Relaxed structures from a DFT study of a vacancy of Mo beside a vacancy of Se in free-standing monolayer 2H-MoSe2

They can include metastable forms and reference structures, such as a clean host or a free molecule. Learned potentials proposed many of the starting structures, and made any amorphous part.

A slab (Mo35Se71, charge -1, net moment 1 μB), relaxed in r2SCAN+rVV10:
106
Lattice="19.822 0 0 -9.911 17.1663 0 0 0 19" pbc="T T F"
Se 6.574 1.903 7.744
Se 9.904 1.907 7.722
Se 13.233 1.904 7.719
Se 4.934 4.75 7.747
Se -1.608 4.758 7.721
Se 8.252 4.767 7.72
Se 11.567 4.77 7.715
Se 14.886 4.765 7.724
Se -3.296 7.631 7.725
Se 3.296 7.619 7.726
Se 6.608 7.632 7.722
Se 9.914 7.64 7.725
Se 13.216 7.639 7.725
Se -4.956 10.499 7.74
Se -1.654 10.488 7.731
Se 1.646 10.482 7.724
Se 4.954 10.49 7.721
Se 8.28 10.516 7.742
Se -0.01 13.348 7.726
Se 3.296 13.346 7.72
Se -3.317 13.358 7.748
Se -1.67 16.211 7.732
Se 1.642 16.211 7.72
Se 4.929 16.205 7.725
Se 3.194 1.886 7.814
Se 16.629 1.916 7.761
Se 1.619 4.727 7.754
Se 0.003 7.608 7.75
Se 11.561 10.518 7.753
Se -6.617 13.372 7.792
Se 6.622 13.371 7.751
Se 9.925 13.427 7.827
Se -5.01 16.228 7.806
Se 8.256 16.274 7.807
Se -8.436 16.305 8.031
Mo 6.615 0.002 9.407
Mo 13.199 -0.001 9.381
Mo 4.934 2.853 9.418
Mo 8.25 2.863 9.38
Mo 11.57 2.86 9.37
Mo 14.886 2.856 9.375
Mo -3.285 5.727 9.379
Mo 0.001 5.7 9.416
Mo 3.289 5.727 9.394
Mo 6.604 5.725 9.379
Mo 9.911 5.723 9.373
Mo 13.221 5.724 9.372
Mo -4.949 8.58 9.385
Mo -1.652 8.582 9.39
Mo 1.656 8.582 9.389
Mo 4.951 8.58 9.377
Mo 8.26 8.59 9.382
Mo 11.565 8.589 9.388
Mo -6.596 11.434 9.416
Mo -3.296 11.442 9.396
Mo 0 11.439 9.384
Mo 3.296 11.439 9.377
Mo 6.597 11.437 9.384
Mo 9.919 11.462 9.426
Mo -4.944 14.296 9.439
Mo -1.651 14.303 9.391
Mo 1.645 14.302 9.378
Mo 4.933 14.298 9.387
Mo 6.582 17.128 9.38
Mo -0.005 17.164 9.379
Mo 1.645 2.913 9.497
Mo -1.616 2.957 9.46
Mo -8.209 14.324 9.507
Mo 8.225 14.302 9.475
Mo -6.62 17.164 9.531
Se -0.013 1.542 10.56
Se 9.915 1.912 11.028
Se 13.225 1.914 11.032
Se 16.543 1.882 11.038
Se 4.958 4.779 11.045
Se 8.261 4.772 11.031
Se 11.567 4.768 11.025
Se 14.872 4.761 11.024
Se -3.303 7.628 11.043
Se 0.003 7.635 11.049
Se 3.308 7.637 11.046
Se 6.607 7.632 11.034
Se 9.909 7.626 11.034
Se 13.218 7.622 11.036
Se -1.644 10.486 11.048
Se 1.651 10.491 11.041
Se 4.944 10.483 11.036
Se 8.249 10.49 11.049
Se 0.003 13.347 11.04
Se 3.285 13.343 11.038
Se 1.643 16.211 11.036
Se 4.931 16.202 11.047
Se 3.298 1.921 11.132
Se 6.611 1.916 11.057
Se -1.668 4.784 11.102
Se 1.663 4.786 11.105
Se -4.938 10.474 11.055
Se 11.567 10.482 11.067
Se -6.558 13.312 11.115
Se -3.277 13.339 11.067
Se 6.551 13.317 11.063
Se 9.902 13.364 11.116
Se -4.904 16.203 11.104
Se -1.639 16.211 11.051
Se 8.201 16.156 11.076
Se -8.093 16.128 11.285

A slab (Mo35Se71, charge -1, net moment 5 μB), relaxed in r2SCAN+rVV10:
106
Lattice="19.822 0 0 -9.911 17.1663 0 0 0 19" pbc="T T F"
Se 3.284 1.873 7.821
Se 6.605 1.906 7.838
Se 9.912 1.906 7.842
Se 13.217 1.905 7.844
Se 16.537 1.87 7.83
Se -1.657 4.8 7.798
Se 1.655 4.803 7.795
Se 8.258 4.767 7.842
Se 11.565 4.766 7.844
Se -3.309 7.649 7.835
Se 6.607 7.631 7.842
Se 9.911 7.629 7.844
Se 13.214 7.629 7.843
Se 3.308 7.651 7.833
Se -4.95 10.49 7.839
Se -1.648 10.493 7.838
Se 1.648 10.494 7.839
Se 4.949 10.492 7.841
Se 8.257 10.494 7.845
Se 11.563 10.493 7.844
Se -6.582 13.337 7.829
Se -3.291 13.345 7.838
Se 3.291 13.346 7.842
Se 6.58 13.338 7.834
Se 0.001 13.351 7.84
Se -4.94 16.193 7.83
Se -1.648 16.211 7.839
Se 1.649 16.211 7.843
Se 4.938 16.193 7.838
Se 4.947 4.769 7.851
Se 14.875 4.767 7.857
Se -0.001 7.631 7.855
Se 9.909 13.37 7.855
Se -8.266 16.196 7.89
Se 8.262 16.197 7.897
Mo 9.91 -0.001 9.499
Se 0.001 1.468 9.504
Mo 4.955 2.846 9.495
Mo 14.865 2.845 9.503
Mo 8.258 2.856 9.497
Mo 11.562 2.856 9.501
Mo 1.797 3.005 9.497
Mo 18.023 3.006 9.504
Mo 0 5.708 9.499
Mo 6.607 5.723 9.497
Mo 9.91 5.72 9.499
Mo 13.214 5.723 9.501
Mo -3.296 5.76 9.501
Mo 3.296 5.76 9.497
Mo -4.955 8.59 9.499
Mo -1.66 8.594 9.499
Mo 1.659 8.594 9.498
Mo 4.954 8.59 9.498
Mo 8.258 8.585 9.499
Mo 11.563 8.584 9.499
Mo -6.595 11.437 9.498
Mo -3.297 11.442 9.498
Mo -0.001 11.446 9.499
Mo 3.295 11.442 9.5
Mo 6.594 11.437 9.501
Mo 9.911 11.447 9.5
Mo -8.213 14.272 9.499
Mo -4.939 14.293 9.496
Mo -1.647 14.303 9.498
Mo 1.645 14.303 9.501
Mo 4.937 14.293 9.503
Mo 8.212 14.269 9.503
Mo -6.569 17.131 9.496
Mo 6.566 17.128 9.505
Mo -3.298 17.162 9.496
Mo 3.296 17.162 9.503
Se 4.947 4.768 11.142
Se 14.874 4.769 11.147
Se 0 7.631 11.143
Se 9.912 13.368 11.146
Se -8.262 16.196 11.108
Se 8.261 16.194 11.114
Se 3.285 1.872 11.171
Se 6.604 1.906 11.154
Se 9.909 1.906 11.156
Se 13.215 1.906 11.161
Se 16.536 1.872 11.179
Se -1.655 4.804 11.205
Se 1.656 4.801 11.2
Se 8.256 4.766 11.153
Se 11.563 4.767 11.156
Se 3.308 7.649 11.163
Se 6.607 7.629 11.154
Se 9.91 7.629 11.153
Se 13.214 7.631 11.156
Se -3.309 7.651 11.164
Se -4.95 10.491 11.158
Se -1.649 10.494 11.159
Se 1.647 10.493 11.159
Se 4.948 10.49 11.159
Se 8.258 10.493 11.155
Se 11.564 10.493 11.154
Se -6.58 13.337 11.166
Se -3.292 13.346 11.157
Se 3.289 13.344 11.161
Se 6.579 13.335 11.172
Se -0.002 13.351 11.158
Se -4.94 16.193 11.162
Se -1.65 16.211 11.156
Se 1.646 16.21 11.159
Se 4.936 16.192 11.17

A slab (Mo35Se71, charge -1, net moment 1 μB), relaxed in HSE06:
106
Lattice="19.6876 0 0 -9.8438 17.05 0 0 0 19" pbc="T T F"
Se -1.6 4.766 7.788
Se 1.601 4.767 7.788
Se 0 7.61 7.847
Se -4.91 10.41 7.848
Se -1.638 10.426 7.848
Se 1.638 10.426 7.849
Se 4.91 10.41 7.849
Se -6.527 13.24 7.848
Se 6.526 13.239 7.849
Se -3.264 13.254 7.847
Se 0 13.263 7.848
Se 3.264 13.254 7.847
Se -4.88 16.088 7.836
Se -1.634 16.107 7.85
Se 1.634 16.107 7.85
Se 4.881 16.088 7.837
Se 3.113 1.893 7.919
Se 6.518 1.903 7.857
Se 9.844 1.903 7.856
Se 13.17 1.903 7.857
Se 16.576 1.891 7.921
Se 4.896 4.729 7.853
Se 8.194 4.735 7.855
Se 11.494 4.735 7.855
Se 14.792 4.728 7.853
Se -3.277 7.579 7.852
Se 3.278 7.579 7.852
Se 6.559 7.575 7.853
Se 9.844 7.576 7.853
Se 13.129 7.575 7.852
Se 8.203 10.425 7.855
Se 11.484 10.425 7.855
Se 9.843 13.301 7.868
Se -8.116 16.07 7.851
Se 8.117 16.068 7.854
Mo 6.573 0 9.5
Mo 9.844 0.005 9.5
Mo 13.114 0 9.5
Se 0.001 1.121 9.5
Mo 8.185 2.842 9.5
Mo 11.503 2.842 9.5
Mo 4.864 2.856 9.5
Mo 14.824 2.855 9.5
Mo -1.411 3.047 9.5
Mo 1.412 3.048 9.499
Mo -3.254 5.683 9.5
Mo 0 5.715 9.5
Mo 3.255 5.684 9.5
Mo 6.545 5.681 9.501
Mo 9.844 5.682 9.501
Mo 13.143 5.681 9.501
Mo -4.915 8.521 9.501
Mo -1.64 8.537 9.501
Mo 1.64 8.537 9.501
Mo 4.915 8.521 9.501
Mo 8.202 8.524 9.502
Mo 11.486 8.524 9.502
Mo -6.543 11.348 9.501
Mo 6.542 11.347 9.502
Mo -3.272 11.363 9.501
Mo 0 11.37 9.501
Mo 3.272 11.363 9.501
Mo 9.844 11.379 9.502
Mo -8.147 14.19 9.501
Mo -4.89 14.199 9.501
Mo -1.632 14.208 9.501
Mo 1.632 14.208 9.501
Mo 4.889 14.198 9.501
Mo 8.146 14.189 9.501
Mo -6.516 16.975 9.499
Mo 6.515 16.974 9.501
Se 3.112 1.892 11.079
Se 6.518 1.903 11.143
Se 9.844 1.903 11.144
Se 13.17 1.903 11.143
Se 16.576 1.892 11.08
Se 4.896 4.728 11.148
Se 8.194 4.734 11.146
Se 11.494 4.734 11.146
Se 14.792 4.727 11.148
Se 6.559 7.575 11.15
Se 9.844 7.576 11.15
Se 13.129 7.575 11.15
Se 8.203 10.424 11.149
Se 11.485 10.424 11.148
Se 9.844 13.302 11.136
Se -8.119 16.07 11.146
Se -1.6 4.765 11.212
Se 1.601 4.765 11.212
Se -3.277 7.578 11.15
Se 0 7.609 11.155
Se 3.277 7.578 11.15
Se -4.91 10.41 11.154
Se -1.638 10.426 11.154
Se 1.637 10.425 11.154
Se 4.909 10.41 11.155
Se -6.527 13.24 11.154
Se 6.526 13.24 11.154
Se -3.264 13.255 11.154
Se 0 13.263 11.153
Se 3.263 13.255 11.155
Se -4.881 16.089 11.163
Se -1.634 16.108 11.151
Se 1.633 16.107 11.151
Se 4.88 16.089 11.164
Se 8.115 16.069 11.15

A slab (Mo35Se71, charge -1, net moment 3 μB), relaxed in HSE06:
106
Lattice="19.6876 0 0 -9.8438 17.05 0 0 0 19" pbc="T T F"
Se 6.526 1.885 7.826
Se 9.844 1.889 7.812
Se 13.162 1.886 7.826
Se -1.603 4.732 7.841
Se 1.603 4.731 7.841
Se 4.892 4.721 7.829
Se 8.193 4.724 7.805
Se 11.494 4.725 7.805
Se 14.795 4.722 7.829
Se -3.271 7.581 7.816
Se 0 7.574 7.842
Se 3.271 7.581 7.816
Se 6.554 7.571 7.806
Se 9.843 7.569 7.803
Se 13.133 7.571 7.806
Se -4.919 10.424 7.812
Se -1.639 10.425 7.817
Se 1.639 10.425 7.817
Se 4.919 10.423 7.812
Se 8.202 10.418 7.815
Se 11.486 10.418 7.815
Se -6.57 13.271 7.831
Se -3.289 13.269 7.823
Se 0 13.268 7.817
Se 3.289 13.27 7.823
Se 6.57 13.272 7.831
Se 9.844 13.27 7.847
Se -4.962 16.109 7.847
Se -1.653 16.106 7.821
Se 1.654 16.107 7.821
Se 4.963 16.11 7.847
Se 3.159 1.889 7.887
Se 16.529 1.889 7.888
Se -8.322 16.162 7.983
Se 8.322 16.163 7.983
Mo 9.843 5.672 9.449
Mo 4.895 2.834 9.484
Mo 8.193 2.834 9.458
Mo 11.494 2.834 9.458
Mo 14.792 2.834 9.485
Mo -3.267 5.703 9.477
Mo 0 5.693 9.51
Mo 3.266 5.703 9.477
Mo 6.554 5.678 9.456
Mo 13.133 5.678 9.456
Mo -4.919 8.526 9.459
Mo -1.643 8.539 9.474
Mo 1.643 8.539 9.474
Mo 4.919 8.526 9.459
Mo 8.2 8.514 9.454
Mo 11.487 8.514 9.454
Mo -6.556 11.357 9.468
Mo -3.279 11.369 9.466
Mo 0 11.374 9.467
Mo 3.28 11.37 9.465
Mo 6.556 11.357 9.468
Mo 9.844 11.351 9.473
Mo -4.924 14.205 9.484
Mo -1.641 14.211 9.468
Mo 1.642 14.211 9.468
Mo 4.924 14.205 9.484
Mo 8.2 14.165 9.515
Mo 11.487 14.165 9.515
Mo -6.576 17.023 9.539
Mo -3.291 17.046 9.48
Mo 0 17.048 9.464
Mo 3.291 17.046 9.48
Mo 6.576 17.023 9.54
Mo -1.625 2.948 9.584
Mo 1.625 2.947 9.583
Se 0 1.671 10.77
Se 6.554 1.897 11.12
Se 9.844 1.896 11.105
Se 13.133 1.898 11.121
Se 4.918 4.737 11.113
Se 8.2 4.731 11.101
Se 11.486 4.731 11.101
Se 14.768 4.738 11.114
Se -3.288 7.598 11.122
Se 0 7.611 11.133
Se 3.288 7.597 11.122
Se 6.561 7.57 11.104
Se 9.843 7.564 11.099
Se 13.126 7.571 11.104
Se -4.917 10.414 11.114
Se -1.64 10.433 11.12
Se 1.641 10.433 11.119
Se 4.918 10.414 11.113
Se 8.197 10.398 11.112
Se 11.49 10.398 11.112
Se -6.542 13.231 11.144
Se 6.542 13.231 11.144
Se -3.274 13.258 11.121
Se 0 13.267 11.117
Se 3.275 13.258 11.121
Se -1.638 16.104 11.119
Se 1.638 16.104 11.119
Se 3.266 1.889 11.169
Se 16.421 1.89 11.17
Se -1.661 4.791 11.197
Se 1.661 4.79 11.197
Se 9.844 13.222 11.154
Se -8.216 16.046 11.168
Se 8.215 16.046 11.169
Se -4.91 16.084 11.154
Se 4.91 16.084 11.155

A slab (Mo35Se71, charge -1, net moment 1 μB), relaxed in HSE06:
106
Lattice="19.6876 0 0 -9.8438 17.05 0 0 0 19" pbc="T T F"
Se -1.631 4.707 7.839
Se 1.632 4.708 7.839
Se -3.276 7.57 7.846
Se 3.277 7.571 7.846
Se -4.906 10.406 7.849
Se -1.634 10.405 7.848
Se 1.634 10.405 7.848
Se 4.906 10.406 7.849
Se -6.506 13.235 7.841
Se -3.255 13.246 7.845
Se 0 13.248 7.848
Se 3.254 13.246 7.846
Se 6.506 13.234 7.843
Se -4.87 16.091 7.845
Se -1.626 16.097 7.844
Se 1.625 16.097 7.845
Se 4.87 16.09 7.846
Se 3.238 1.887 7.852
Se 6.554 1.902 7.855
Se 9.844 1.9 7.854
Se 13.134 1.902 7.855
Se 16.451 1.884 7.855
Se 4.92 4.743 7.855
Se 8.204 4.744 7.85
Se 11.484 4.743 7.85
Se 14.769 4.742 7.855
Se 0.001 7.56 7.855
Se 6.566 7.587 7.852
Se 9.844 7.592 7.852
Se 13.122 7.586 7.852
Se 8.208 10.446 7.853
Se 11.479 10.446 7.853
Se 9.844 13.356 7.887
Se -8.097 16.072 7.858
Se 8.098 16.071 7.864
Se 0 1.097 9.499
Mo 11.487 2.85 9.5
Mo -1.613 2.862 9.5
Mo 1.614 2.861 9.498
Mo 4.905 2.852 9.499
Mo 8.2 2.85 9.499
Mo 14.783 2.852 9.5
Mo -3.275 5.686 9.5
Mo 0 5.659 9.5
Mo 3.276 5.688 9.5
Mo 6.565 5.692 9.5
Mo 9.844 5.694 9.5
Mo 13.123 5.691 9.5
Mo -4.912 8.517 9.5
Mo -1.639 8.514 9.5
Mo 1.64 8.515 9.5
Mo 4.913 8.518 9.5
Mo 8.206 8.544 9.5
Mo 11.483 8.543 9.5
Mo -6.54 11.352 9.499
Mo -3.265 11.355 9.5
Mo 0 11.354 9.5
Mo 3.265 11.355 9.5
Mo 6.54 11.352 9.501
Mo 9.844 11.408 9.5
Mo -8.09 14.233 9.499
Mo -4.881 14.189 9.499
Mo -1.628 14.201 9.5
Mo 1.627 14.201 9.5
Mo 4.879 14.189 9.501
Mo 8.09 14.232 9.5
Mo -6.487 17.045 9.497
Mo -3.249 17.045 9.499
Mo -0.001 17.047 9.5
Mo 3.248 17.044 9.5
Mo 6.485 17.042 9.501
Se 3.238 1.886 11.144
Se 6.553 1.902 11.143
Se 9.844 1.9 11.145
Se 13.134 1.902 11.144
Se 16.45 1.886 11.146
Se 4.919 4.742 11.144
Se 8.204 4.743 11.149
Se 11.484 4.743 11.149
Se 14.769 4.742 11.145
Se 0 7.559 11.145
Se 6.566 7.587 11.148
Se 9.844 7.592 11.147
Se 13.122 7.586 11.147
Se 8.209 10.446 11.147
Se 11.48 10.446 11.147
Se 9.844 13.356 11.113
Se -8.102 16.074 11.133
Se 8.093 16.07 11.143
Se -1.63 4.707 11.161
Se 1.632 4.707 11.16
Se -3.277 7.57 11.154
Se 3.277 7.571 11.154
Se -4.906 10.406 11.151
Se -1.634 10.405 11.152
Se 1.634 10.405 11.152
Se 4.906 10.406 11.152
Se -6.506 13.235 11.157
Se -3.255 13.246 11.154
Se -0.001 13.248 11.152
Se 3.254 13.246 11.155
Se 6.506 13.235 11.158
Se -4.872 16.092 11.153
Se -1.626 16.098 11.155
Se 1.625 16.097 11.155
Se 4.868 16.091 11.155

A slab (Mo35Se71, charge -1, net moment 5 μB), relaxed in HSE06:
106
Lattice="19.6876 0 0 -9.8438 17.05 0 0 0 19" pbc="T T F"
Se 3.264 1.856 7.837
Se 6.56 1.892 7.849
Se 9.844 1.893 7.849
Se 13.128 1.892 7.849
Se 16.424 1.854 7.837
Se -1.646 4.781 7.799
Se 1.646 4.78 7.8
Se -3.286 7.602 7.841
Se 3.286 7.603 7.841
Se 6.563 7.578 7.85
Se -4.916 10.42 7.847
Se -1.637 10.425 7.846
Se 1.637 10.425 7.846
Se 4.916 10.42 7.847
Se -6.535 13.245 7.837
Se 6.534 13.245 7.837
Se -3.268 13.255 7.847
Se 0 13.262 7.847
Se 3.267 13.255 7.847
Se -4.902 16.08 7.839
Se -1.637 16.101 7.848
Se 1.636 16.101 7.848
Se 4.9 16.079 7.839
Se 4.912 4.737 7.862
Se 8.202 4.733 7.85
Se 11.486 4.733 7.851
Se 14.776 4.737 7.863
Se 0 7.585 7.862
Se 9.844 7.576 7.851
Se 13.125 7.577 7.85
Se 8.201 10.42 7.851
Se 11.486 10.42 7.851
Se 9.844 13.275 7.861
Se -8.206 16.083 7.901
Se 8.203 16.083 7.899
Mo 9.843 -0.001 9.499
Se 0.001 1.446 9.505
Mo 4.922 2.829 9.499
Mo 8.203 2.837 9.499
Mo 11.485 2.837 9.499
Mo 14.765 2.827 9.5
Mo 1.776 2.996 9.5
Mo 17.91 2.998 9.5
Mo -3.274 5.727 9.5
Mo 0 5.678 9.5
Mo 3.275 5.727 9.499
Mo 6.563 5.684 9.499
Mo 9.844 5.68 9.499
Mo 13.125 5.684 9.499
Mo -4.922 8.533 9.499
Mo -1.649 8.541 9.499
Mo 1.649 8.541 9.499
Mo 4.922 8.533 9.499
Mo 8.202 8.525 9.499
Mo 11.485 8.525 9.499
Mo -6.55 11.359 9.499
Mo -3.274 11.366 9.499
Mo 0 11.37 9.499
Mo 3.274 11.366 9.499
Mo 6.549 11.359 9.499
Mo 9.844 11.366 9.499
Mo -8.157 14.168 9.5
Mo -4.904 14.196 9.499
Mo -1.635 14.207 9.499
Mo 1.634 14.207 9.499
Mo 4.903 14.196 9.499
Mo 8.157 14.167 9.499
Mo -6.517 17.006 9.5
Mo -3.274 17.044 9.499
Mo 3.273 17.043 9.5
Mo 6.516 17.003 9.5
Se 6.56 1.893 11.149
Se 9.844 1.893 11.149
Se 4.912 4.738 11.136
Se 8.202 4.733 11.147
Se 11.486 4.733 11.148
Se 14.776 4.737 11.137
Se 0 7.585 11.136
Se 6.563 7.578 11.148
Se 9.844 7.576 11.146
Se 13.125 7.578 11.148
Se 8.201 10.42 11.147
Se 11.486 10.42 11.147
Se 9.844 13.274 11.138
Se -8.203 16.082 11.102
Se 8.205 16.082 11.099
Se 3.264 1.856 11.162
Se 13.127 1.892 11.15
Se 16.423 1.854 11.163
Se -1.646 4.782 11.201
Se 1.647 4.781 11.199
Se -3.286 7.603 11.157
Se 3.286 7.603 11.157
Se -4.916 10.42 11.151
Se -1.637 10.426 11.153
Se 1.637 10.425 11.153
Se 4.916 10.42 11.151
Se -6.534 13.245 11.162
Se 6.534 13.245 11.162
Se -3.268 13.255 11.152
Se 0 13.262 11.151
Se 3.267 13.255 11.152
Se -4.901 16.079 11.16
Se -1.637 16.101 11.15
Se 1.636 16.101 11.151
Se 4.9 16.079 11.161

A slab (Mo35Se71, charge -1, net moment 1 μB), relaxed in HSE06:
106
Lattice="19.6876 0 0 -9.8438 17.05 0 0 0 19" pbc="T T F"
Se 6.522 1.889 7.817
Se 9.844 1.893 7.802
Se 13.167 1.89 7.818
Se -1.594 4.737 7.828
Se 1.593 4.735 7.829
Se 4.889 4.724 7.82
Se 8.192 4.728 7.798
Se 11.495 4.728 7.798
Se 14.798 4.725 7.821
Se -3.269 7.581 7.811
Se 0 7.577 7.838
Se 3.269 7.58 7.811
Se 6.555 7.574 7.802
Se 9.843 7.574 7.8
Se 13.132 7.574 7.802
Se -4.919 10.423 7.808
Se -1.639 10.426 7.811
Se 1.639 10.426 7.811
Se 4.918 10.422 7.809
Se 8.205 10.424 7.818
Se 11.482 10.425 7.818
Se -6.565 13.269 7.83
Se -3.288 13.27 7.816
Se 0 13.269 7.809
Se 3.287 13.27 7.816
Se 6.564 13.268 7.83
Se -4.963 16.108 7.844
Se -1.654 16.109 7.811
Se 1.654 16.109 7.811
Se 4.963 16.108 7.844
Se 3.146 1.889 7.887
Se 16.544 1.89 7.888
Se 9.844 13.287 7.875
Se -8.337 16.166 8.03
Se 8.337 16.165 8.03
Mo 8.192 2.837 9.449
Mo 11.496 2.837 9.449
Mo 6.552 5.679 9.45
Mo 9.844 5.675 9.443
Mo 9.844 0.002 9.453
Mo 13.135 -0.002 9.471
Mo 4.89 2.84 9.477
Mo 14.798 2.841 9.477
Mo -3.265 5.702 9.471
Mo -0.001 5.7 9.51
Mo 3.264 5.7 9.47
Mo 13.135 5.679 9.45
Mo -4.918 8.525 9.454
Mo -1.643 8.542 9.47
Mo 1.642 8.541 9.47
Mo 4.917 8.524 9.454
Mo 8.199 8.517 9.453
Mo 11.487 8.517 9.453
Mo -6.552 11.355 9.468
Mo -3.277 11.37 9.46
Mo 0 11.376 9.46
Mo 3.277 11.37 9.46
Mo 6.552 11.355 9.468
Mo 9.844 11.354 9.482
Mo -8.166 14.159 9.536
Mo -4.919 14.203 9.484
Mo -1.639 14.214 9.459
Mo 1.639 14.214 9.459
Mo 4.919 14.203 9.484
Mo 8.166 14.159 9.535
Mo -6.57 17.025 9.538
Mo -3.291 17.048 9.471
Mo 6.57 17.025 9.538
Mo -1.594 2.968 9.578
Mo 1.596 2.965 9.577
Se 0 1.608 10.698
Se 6.551 1.901 11.111
Se 9.844 1.899 11.096
Se 13.138 1.901 11.111
Se 4.916 4.738 11.108
Se 8.2 4.732 11.093
Se 11.487 4.732 11.093
Se 14.77 4.739 11.108
Se -3.287 7.596 11.116
Se 0 7.618 11.131
Se 3.286 7.595 11.116
Se 6.559 7.57 11.1
Se 9.844 7.564 11.096
Se 13.128 7.57 11.1
Se -4.912 10.41 11.11
Se -1.639 10.436 11.115
Se 1.639 10.435 11.115
Se 4.911 10.41 11.11
Se 8.195 10.399 11.115
Se 11.493 10.399 11.114
Se -3.266 13.259 11.116
Se 0 13.27 11.109
Se 3.266 13.259 11.117
Se -4.905 16.085 11.149
Se -1.637 16.108 11.109
Se 1.637 16.108 11.109
Se 4.905 16.086 11.149
Se 3.255 1.891 11.154
Se 16.435 1.892 11.154
Se -1.658 4.794 11.198
Se 1.656 4.792 11.197
Se -6.518 13.22 11.157
Se 6.518 13.22 11.157
Se 9.844 13.231 11.162
Se -8.166 16.021 11.201
Se 8.163 16.021 11.202

A slab (Mo35Se71, charge -2), relaxed in r2SCAN+rVV10:
106
Lattice="19.822 0 0 -9.911 17.1663 0 0 0 19" pbc="T T F"
Se -1.608 4.814 7.778
Se 1.61 4.815 7.777
Se 4.921 4.754 7.848
Se 8.247 4.761 7.849
Se 11.578 4.761 7.85
Se 14.903 4.753 7.849
Se -3.299 7.637 7.843
Se 3.3 7.637 7.843
Se 6.6 7.622 7.845
Se 9.912 7.622 7.845
Se 13.224 7.622 7.846
Se 0 7.675 7.837
Se -4.945 10.486 7.838
Se -1.65 10.503 7.84
Se 1.65 10.503 7.84
Se 4.945 10.486 7.838
Se 8.256 10.489 7.848
Se 11.567 10.488 7.848
Se -3.293 13.347 7.84
Se 3.293 13.346 7.841
Se 0 13.356 7.84
Se 9.911 13.361 7.839
Se -4.924 16.196 7.825
Se -1.648 16.215 7.844
Se 1.649 16.215 7.844
Se 4.924 16.195 7.826
Se 3.105 1.9 7.922
Se 6.553 1.912 7.851
Se 9.912 1.912 7.851
Se 13.272 1.911 7.853
Se 16.72 1.898 7.924
Se -6.595 13.339 7.851
Se 6.594 13.338 7.851
Se -8.211 16.193 7.861
Se 8.209 16.19 7.862
Mo 9.911 0.001 9.5
Se 0.004 1.141 9.5
Mo 4.884 2.865 9.5
Mo 8.237 2.855 9.5
Mo 11.587 2.855 9.5
Mo 14.941 2.864 9.501
Mo -1.404 3.091 9.501
Mo 1.408 3.092 9.5
Mo -3.272 5.731 9.5
Mo 3.274 5.732 9.5
Mo 6.584 5.715 9.5
Mo 9.912 5.715 9.5
Mo 13.24 5.714 9.5
Mo 0.001 5.773 9.5
Mo -4.946 8.584 9.5
Mo -1.651 8.603 9.5
Mo 1.652 8.603 9.5
Mo 4.947 8.584 9.5
Mo 8.257 8.574 9.5
Mo 11.567 8.574 9.5
Mo -6.584 11.425 9.5
Mo -3.297 11.443 9.5
Mo 3.297 11.442 9.5
Mo 6.584 11.424 9.5
Mo 9.912 11.446 9.5
Mo 0 11.452 9.5
Mo -4.928 14.301 9.5
Mo -1.646 14.303 9.5
Mo 1.646 14.303 9.5
Mo 4.928 14.299 9.501
Mo 8.259 14.275 9.501
Mo 11.561 14.278 9.5
Mo -6.576 17.064 9.5
Mo 6.576 17.062 9.502
Mo -3.3 17.162 9.5
Mo 3.3 17.161 9.501
Se 3.105 1.901 11.078
Se 6.552 1.912 11.149
Se 9.912 1.912 11.15
Se 13.272 1.911 11.149
Se 16.721 1.899 11.079
Se -6.595 13.339 11.149
Se 6.594 13.337 11.15
Se -8.213 16.193 11.137
Se 8.209 16.189 11.141
Se -1.607 4.815 11.223
Se 1.61 4.815 11.223
Se 4.921 4.754 11.152
Se 8.247 4.761 11.15
Se 11.577 4.761 11.151
Se 14.903 4.753 11.152
Se -3.299 7.637 11.157
Se 3.3 7.637 11.156
Se 6.6 7.622 11.154
Se 9.912 7.622 11.154
Se 13.223 7.622 11.154
Se 0.001 7.675 11.163
Se -4.945 10.486 11.162
Se -1.65 10.503 11.16
Se 1.65 10.503 11.16
Se 4.945 10.485 11.162
Se 8.256 10.488 11.151
Se 11.567 10.488 11.152
Se -3.293 13.347 11.16
Se 3.293 13.346 11.16
Se 0 13.355 11.16
Se 9.911 13.361 11.162
Se -4.924 16.196 11.175
Se -1.649 16.215 11.156
Se 1.649 16.215 11.157
Se 4.923 16.195 11.176
